Relaxed crystal structures

CrPdPt (P4/mmm), relaxed in PBE:
{"group": "P4/mmm", "cell": {"a": 3.876, "c": 11.734}, "sites": [["Cr", "1a", 0, 0, 0], ["Cr", "1c", 0.5, 0.5, 0], ["Cr", "2g", 0, 0, 0.3288], ["Pt", "4i", 0, 0.5, 0.1582], ["Pd", "2h", 0.5, 0.5, 0.3323], ["Pd", "2e", 0, 0.5, 0.5]]}
